Relaxed surfaces of V5Se4S4 (C2/m)

Miller indices refer to the conventional cell with roughly a = 11.5 Å, b = 6.8 Å, c = 8.1 Å, beta = 134.0°. A slab's termination, or an adsorbate's site, needn't be the most stable one. Unless it was free, the lattice is the bulk crystal's, which may come from another functional.

A (110) slab with H added as an adsorbate (1 H, 8 S, 8 Se and 10 V atoms, net moment 18.2 μB), relaxed in RPBE with the first 13 atoms held:
27
Lattice="6.8581 0 0 1.9571 6.746 0 0 0 23.3812" pbc="T T F"
Se 1.536 1.4 5.919
S 2.507 4.985 6.102
Se 5.732 3.884 6.435
S 4.631 0.667 6.623
V 3.44 2.921 6.68
V 4.55 6.026 6.689
V 6.839 0.086 7.676
V 5.256 3.932 8.92
S 4.14 6.216 8.877
V 4.235 0.879 8.97
Se 2.935 2.986 8.995
S 6.414 1.87 9.324
Se 7.384 5.368 9.334
Se 5.169 4.104 11.543
S 4.165 0.825 11.556
V 6.344 1.833 11.822
Se 2.779 6.503 11.932
S 1.542 3.26 12.041
V 7.323 5.531 12.004
V 3.725 2.617 13.146
V 0.305 0.112 14.234
V 1.098 3.315 14.249
S 5.881 2.121 14.264
Se 6.958 5.58 14.539
S 3.235 4.562 14.671
Se 2.284 1.359 15.145
H 3.527 4.269 15.964

A (110) slab (8 S, 8 Se and 10 V atoms, net moment 17.1 μB), relaxed in RPBE with the first 13 atoms held:
26
Lattice="6.8581 0 0 1.9571 6.746 0 0 0 23.3812" pbc="T T F"
Se 1.536 1.4 5.919
S 2.507 4.985 6.102
Se 5.732 3.884 6.435
S 4.631 0.667 6.623
V 3.44 2.921 6.68
V 4.55 6.026 6.689
V 6.839 0.086 7.676
V 5.256 3.932 8.92
S 4.14 6.216 8.877
V 4.235 0.879 8.97
Se 2.935 2.986 8.995
S 6.414 1.87 9.324
Se 7.384 5.368 9.334
Se 5.152 4.089 11.547
S 4.161 0.838 11.557
V 6.344 1.828 11.903
Se 2.746 6.469 11.887
S 1.533 3.243 12.003
V 7.279 5.525 11.96
V 3.742 2.627 13.212
V 1.127 3.423 14.195
V 2.249 6.555 14.202
S 5.946 2.041 14.255
Se 6.818 5.571 14.452
S 3.164 4.475 14.783
Se 2.194 1.313 14.973
